Relaxed structures from a DFT study of H2S adsorbed on amorphous SiO2 with 4.1 Si-CH3 per nm²

They can include metastable forms and reference structures, such as a clean host or a free molecule. Learned potentials proposed many of the starting structures, and made any amorphous part.

A slab (C6H26O54SSi29), relaxed in r2SCAN+rVV10 with the first 34 atoms held:
116
Lattice="12.0481 0 0 -0.1842 12.0409 0 0 0 28" pbc="T T F"
H 6.495 8.504 5
H 1.397 2.37 5.221
H 5.891 4.253 5.189
H 11.44 11.547 5.236
O 0.269 11.591 5.618
O 0.771 2.226 5.933
O 8.161 3.645 6.092
H 10.633 4.226 6.212
Si 6.606 3.958 6.436
Si 6.571 8.685 6.449
Si 0.771 0.764 6.654
O 7.192 10.182 6.744
H 2.94 4.14 6.884
Si 9.444 3.98 7.027
O 5.941 2.668 7.147
O 7.549 7.546 7.092
O 5.076 8.57 7.086
O 2.237 0.405 7.21
O 6.488 5.182 7.481
O 9.145 0.083 7.704
O 11.695 0.874 7.784
O 9.067 5.368 7.81
O 3.884 10.753 7.875
O 9.703 2.679 7.951
Si 7.654 6.183 7.968
Si 7.948 10.878 8
Si 3.326 0.06 8.346
Si 10.2 1.178 8.301
Si 4.285 9.267 8.312
O 8.806 9.659 8.647
O 2.967 8.441 8.835
O 6.863 11.426 9.101
O 5.329 9.28 9.562
O 2.308 11.819 9.685
Si 2.997 4.308 8.333
O 3 5.902 8.475
O 4.47 1.163 8.659
Si 5.356 2.518 8.666
O 4.361 3.74 8.987
O 1.771 3.642 9.166
O 7.333 6.455 9.527
Si 2.854 7.03 9.592
O 6.511 2.625 9.814
O 10.334 1.087 9.901
Si 9.225 9.487 10.204
O 1.425 6.806 10.332
O 10.703 10.053 10.44
O 11.706 3.272 10.584
O 4.149 7.03 10.584
Si 1.276 3.341 10.681
O 9.047 7.976 10.715
Si 7.106 11.457 10.711
O 9.015 3.143 10.819
Si 10.437 2.333 10.934
Si 4.986 8.398 10.917
Si 7.57 2.409 11.025
Si 7.71 7.087 10.964
Si 2.027 0.322 11.13
O 7.923 0.842 11.06
O 8.203 10.357 11.093
O 1.982 1.959 11.201
O 0.34 11.863 11.358
O 6.428 7.959 11.512
O 1.662 4.591 11.685
O 5.886 11.225 11.745
Si 1.172 6.156 11.803
Si 11.458 10.615 11.751
O 3.979 9.251 11.853
O 8.071 5.989 12.07
O 0.338 9.365 12.191
O 2.801 11.668 12.243
O 10.731 1.771 12.407
O 11.722 6.203 12.433
O 7.048 2.724 12.535
O 1.955 7.204 12.791
Si 3.384 10.309 12.931
O 10.417 11.197 12.867
H 10.4 4.312 13.162
H 8.928 3.435 13.294
Si 1.164 8.552 13.322
H 3.099 3.161 13.354
Si 5.996 11.194 13.406
Si 10.318 0.655 13.509
Si 8.572 5.834 13.625
C 9.484 4.235 13.748
H 7.095 9.075 13.722
H 8.312 10.34 13.706
O 8.749 0.96 13.837
O 6.199 0.68 13.927
Si 7.349 1.814 13.895
O 2.27 9.583 13.861
O 4.562 10.673 13.947
Si 11.33 6.641 13.998
O 9.737 6.944 14.004
C 7.312 10.093 14.05
H 3.985 1.673 14.23
O 0.062 8.038 14.381
H 6.303 5.408 14.459
S 3.17 2.676 14.603
H 6.731 7.112 14.595
C 7.11 6.095 14.721
H 0.35 0.769 14.789
H 9.754 3.961 14.766
H -0.035 4.38 14.821
C 11.333 0.833 15.026
H 7.293 10.112 15.143
C -0.066 5.397 15.207
H 11.158 1.796 15.51
C 7.136 2.745 15.463
H 6.128 3.164 15.492
H 0.954 5.689 15.468
H 11.1 0.045 15.744
H 7.848 3.54 15.655
H 7.351 5.96 15.777
H 11.402 5.395 16.132
H 7.208 2.016 16.274

A slab (C6H26O54SSi29), relaxed in r2SCAN+rVV10 with the first 34 atoms held:
116
Lattice="12.0481 0 0 -0.1842 12.0409 0 0 0 28" pbc="T T F"
H 6.495 8.504 5
H 1.397 2.37 5.221
H 5.891 4.253 5.189
H 11.44 11.547 5.236
O 0.269 11.591 5.618
O 0.771 2.226 5.933
O 8.161 3.645 6.092
H 10.633 4.226 6.212
Si 6.606 3.958 6.436
Si 6.571 8.685 6.449
Si 0.771 0.764 6.654
O 7.192 10.182 6.744
H 2.94 4.14 6.884
Si 9.444 3.98 7.027
O 5.941 2.668 7.147
O 7.549 7.546 7.092
O 5.076 8.57 7.086
O 2.237 0.405 7.21
O 6.488 5.182 7.481
O 9.145 0.083 7.704
O 11.695 0.874 7.784
O 9.067 5.368 7.81
O 3.884 10.753 7.875
O 9.703 2.679 7.951
Si 7.654 6.183 7.968
Si 7.948 10.878 8
Si 3.326 0.06 8.346
Si 10.2 1.178 8.301
Si 4.285 9.267 8.312
O 8.806 9.659 8.647
O 2.967 8.441 8.835
O 6.863 11.426 9.101
O 5.329 9.28 9.562
O 2.308 11.819 9.685
Si 2.997 4.308 8.333
O 2.998 5.902 8.476
O 4.47 1.163 8.659
Si 5.356 2.518 8.666
O 4.361 3.74 8.987
O 1.771 3.64 9.165
O 7.333 6.456 9.527
Si 2.853 7.03 9.593
O 6.511 2.625 9.814
O 10.333 1.086 9.901
Si 9.224 9.487 10.204
O 1.424 6.808 10.333
O 10.702 10.053 10.44
O 11.706 3.271 10.582
O 4.147 7.031 10.584
Si 1.275 3.342 10.679
O 9.046 7.976 10.716
Si 7.106 11.457 10.711
O 9.015 3.143 10.819
Si 10.437 2.333 10.934
Si 4.985 8.398 10.917
Si 7.57 2.409 11.025
Si 7.709 7.087 10.964
Si 2.026 0.322 11.13
O 7.923 0.842 11.061
O 8.203 10.356 11.093
O 1.982 1.96 11.202
O 0.338 11.865 11.356
O 6.428 7.959 11.512
O 1.66 4.591 11.684
O 5.885 11.225 11.745
Si 1.171 6.157 11.804
Si 11.458 10.616 11.751
O 3.979 9.252 11.853
O 8.07 5.988 12.069
O 0.341 9.368 12.189
O 2.799 11.668 12.243
O 10.731 1.772 12.406
O 11.721 6.203 12.434
O 7.049 2.725 12.535
O 1.953 7.205 12.792
Si 3.383 10.309 12.931
O 10.417 11.197 12.867
H 10.4 4.314 13.163
H 3.092 3.066 13.325
H 8.928 3.436 13.292
Si 1.163 8.553 13.321
Si 5.996 11.193 13.405
Si 10.319 0.656 13.509
Si 8.57 5.834 13.625
C 9.483 4.235 13.748
H 7.097 9.075 13.719
H 8.312 10.341 13.702
O 8.75 0.961 13.838
O 6.201 0.679 13.927
Si 7.349 1.814 13.895
O 2.269 9.583 13.862
O 4.561 10.675 13.947
Si 11.328 6.644 13.998
O 9.734 6.945 14.003
C 7.313 10.092 14.047
H 3.991 1.636 14.275
O 0.058 8.042 14.379
H 6.3 5.41 14.456
S 3.184 2.662 14.602
H 6.729 7.113 14.592
C 7.107 6.096 14.719
H 0.353 0.771 14.786
H 9.751 3.961 14.766
H -0.048 4.383 14.831
C 11.336 0.835 15.024
H 7.296 10.11 15.14
C -0.068 5.403 15.21
H 11.161 1.797 15.509
C 7.134 2.745 15.463
H 6.126 3.164 15.49
H 0.956 5.689 15.462
H 11.105 0.045 15.743
H 7.846 3.54 15.656
H 7.346 5.961 15.775
H 11.405 5.412 16.14
H 7.206 2.015 16.274

A slab (C6H26O54SSi29), relaxed in r2SCAN+rVV10 with the first 34 atoms held:
116
Lattice="12.0481 0 0 -0.1842 12.0409 0 0 0 28" pbc="T T F"
H 6.495 8.504 5
H 1.397 2.37 5.221
H 5.891 4.253 5.189
H 11.44 11.547 5.236
O 0.269 11.591 5.618
O 0.771 2.226 5.933
O 8.161 3.645 6.092
H 10.633 4.226 6.212
Si 6.606 3.958 6.436
Si 6.571 8.685 6.449
Si 0.771 0.764 6.654
O 7.192 10.182 6.744
H 2.94 4.14 6.884
Si 9.444 3.98 7.027
O 5.941 2.668 7.147
O 7.549 7.546 7.092
O 5.076 8.57 7.086
O 2.237 0.405 7.21
O 6.488 5.182 7.481
O 9.145 0.083 7.704
O 11.695 0.874 7.784
O 9.067 5.368 7.81
O 3.884 10.753 7.875
O 9.703 2.679 7.951
Si 7.654 6.183 7.968
Si 7.948 10.878 8
Si 3.326 0.06 8.346
Si 10.2 1.178 8.301
Si 4.285 9.267 8.312
O 8.806 9.659 8.647
O 2.967 8.441 8.835
O 6.863 11.426 9.101
O 5.329 9.28 9.562
O 2.308 11.819 9.685
Si 2.997 4.308 8.333
O 3.001 5.902 8.475
O 4.47 1.163 8.659
Si 5.356 2.518 8.666
O 4.361 3.74 8.987
O 1.772 3.642 9.166
O 7.333 6.455 9.527
Si 2.854 7.03 9.592
O 6.511 2.626 9.814
O 10.334 1.087 9.901
Si 9.225 9.487 10.204
O 1.425 6.806 10.331
O 10.703 10.052 10.44
O 11.706 3.272 10.583
O 4.148 7.03 10.584
Si 1.276 3.341 10.68
O 9.046 7.976 10.716
Si 7.106 11.457 10.711
O 9.015 3.143 10.819
Si 10.437 2.333 10.934
Si 4.986 8.398 10.917
Si 7.57 2.409 11.025
Si 7.709 7.087 10.964
Si 2.027 0.322 11.13
O 7.922 0.842 11.061
O 8.204 10.357 11.093
O 1.982 1.959 11.201
O 0.339 11.864 11.357
O 6.428 7.959 11.513
O 1.661 4.591 11.684
O 5.885 11.224 11.745
Si 1.172 6.157 11.803
Si 11.459 10.615 11.751
O 3.978 9.251 11.853
O 8.07 5.989 12.071
O 0.339 9.366 12.19
O 2.8 11.668 12.243
O 10.731 1.772 12.407
O 11.721 6.204 12.432
O 7.048 2.725 12.535
O 1.954 7.204 12.791
Si 3.384 10.309 12.931
O 10.416 11.197 12.867
H 10.4 4.312 13.162
H 8.928 3.435 13.294
Si 1.164 8.552 13.322
H 3.076 3.204 13.368
Si 5.996 11.194 13.406
Si 10.318 0.656 13.508
Si 8.572 5.834 13.625
C 9.484 4.235 13.748
H 7.095 9.076 13.723
H 8.312 10.341 13.704
O 8.75 0.961 13.838
O 6.199 0.68 13.926
Si 7.349 1.814 13.895
O 2.27 9.583 13.862
O 4.562 10.673 13.947
Si 11.33 6.642 13.997
O 9.736 6.945 14.003
C 7.313 10.094 14.05
H 3.983 1.697 14.188
O 0.061 8.038 14.38
H 6.303 5.408 14.462
S 3.17 2.685 14.602
H 6.73 7.111 14.595
C 7.11 6.096 14.722
H 0.352 0.768 14.785
H 9.753 3.961 14.767
H -0.03 4.381 14.815
C 11.336 0.833 15.025
H 7.295 10.114 15.142
C -0.067 5.397 15.205
H 11.162 1.796 15.509
C 7.134 2.745 15.463
H 6.125 3.163 15.49
H 0.95 5.692 15.472
H 11.103 0.044 15.743
H 7.846 3.539 15.656
H 7.353 5.962 15.777
H 11.396 5.388 16.128
H 7.205 2.015 16.274

A slab (C6H26O54SSi29), relaxed in r2SCAN+rVV10 with the first 34 atoms held:
116
Lattice="12.0481 0 0 -0.1842 12.0409 0 0 0 28" pbc="T T F"
H 6.495 8.504 5
H 1.397 2.37 5.221
H 5.891 4.253 5.189
H 11.44 11.547 5.236
O 0.269 11.591 5.618
O 0.771 2.226 5.933
O 8.161 3.645 6.092
H 10.633 4.226 6.212
Si 6.606 3.958 6.436
Si 6.571 8.685 6.449
Si 0.771 0.764 6.654
O 7.192 10.182 6.744
H 2.94 4.14 6.884
Si 9.444 3.98 7.027
O 5.941 2.668 7.147
O 7.549 7.546 7.092
O 5.076 8.57 7.086
O 2.237 0.405 7.21
O 6.488 5.182 7.481
O 9.145 0.083 7.704
O 11.695 0.874 7.784
O 9.067 5.368 7.81
O 3.884 10.753 7.875
O 9.703 2.679 7.951
Si 7.654 6.183 7.968
Si 7.948 10.878 8
Si 3.326 0.06 8.346
Si 10.2 1.178 8.301
Si 4.285 9.267 8.312
O 8.806 9.659 8.647
O 2.967 8.441 8.835
O 6.863 11.426 9.101
O 5.329 9.28 9.562
O 2.308 11.819 9.685
Si 2.997 4.308 8.333
O 3.001 5.902 8.474
O 4.47 1.163 8.659
Si 5.356 2.518 8.666
O 4.361 3.74 8.987
O 1.772 3.642 9.167
O 7.333 6.455 9.528
Si 2.854 7.029 9.592
O 6.511 2.625 9.814
O 10.334 1.087 9.901
Si 9.225 9.487 10.204
O 1.425 6.806 10.332
O 10.703 10.052 10.44
O 11.707 3.271 10.584
O 4.149 7.03 10.583
Si 1.276 3.341 10.681
O 9.047 7.975 10.715
Si 7.106 11.457 10.711
O 9.015 3.143 10.82
Si 10.437 2.332 10.935
Si 4.986 8.397 10.917
Si 7.57 2.409 11.025
Si 7.71 7.087 10.964
Si 2.027 0.321 11.13
O 7.923 0.842 11.061
O 8.203 10.356 11.093
O 1.982 1.959 11.201
O 0.34 11.863 11.358
O 6.428 7.959 11.512
O 1.662 4.59 11.685
O 5.886 11.225 11.745
Si 1.173 6.156 11.803
Si 11.458 10.614 11.752
O 3.979 9.25 11.853
O 8.071 5.989 12.071
O 0.338 9.364 12.192
O 2.801 11.666 12.242
O 10.731 1.771 12.407
O 11.722 6.203 12.432
O 7.047 2.724 12.535
O 1.955 7.204 12.791
Si 3.384 10.308 12.931
O 10.416 11.197 12.867
H 10.4 4.311 13.162
H 8.927 3.435 13.294
Si 1.164 8.551 13.322
H 3.111 3.083 13.359
Si 5.996 11.193 13.406
Si 10.318 0.655 13.509
Si 8.572 5.834 13.626
C 9.484 4.234 13.748
H 7.096 9.075 13.721
H 8.312 10.34 13.706
O 8.749 0.961 13.837
O 6.2 0.679 13.928
Si 7.349 1.814 13.895
O 2.27 9.582 13.862
O 4.562 10.673 13.947
Si 11.331 6.64 13.998
O 9.738 6.944 14.004
C 7.312 10.092 14.05
H 3.993 1.63 14.293
O 0.063 8.036 14.382
H 6.303 5.41 14.461
S 3.158 2.633 14.623
H 6.733 7.113 14.596
C 7.111 6.096 14.722
H 0.349 0.766 14.79
H 9.753 3.96 14.766
H -0.029 4.378 14.813
C 11.333 0.832 15.026
H 7.293 10.11 15.142
C -0.065 5.394 15.205
H 11.159 1.795 15.51
C 7.134 2.746 15.462
H 6.125 3.163 15.49
H 0.952 5.688 15.471
H 11.098 0.043 15.744
H 7.845 3.541 15.654
H 7.353 5.961 15.777
H 11.399 5.384 16.128
H 7.206 2.017 16.274
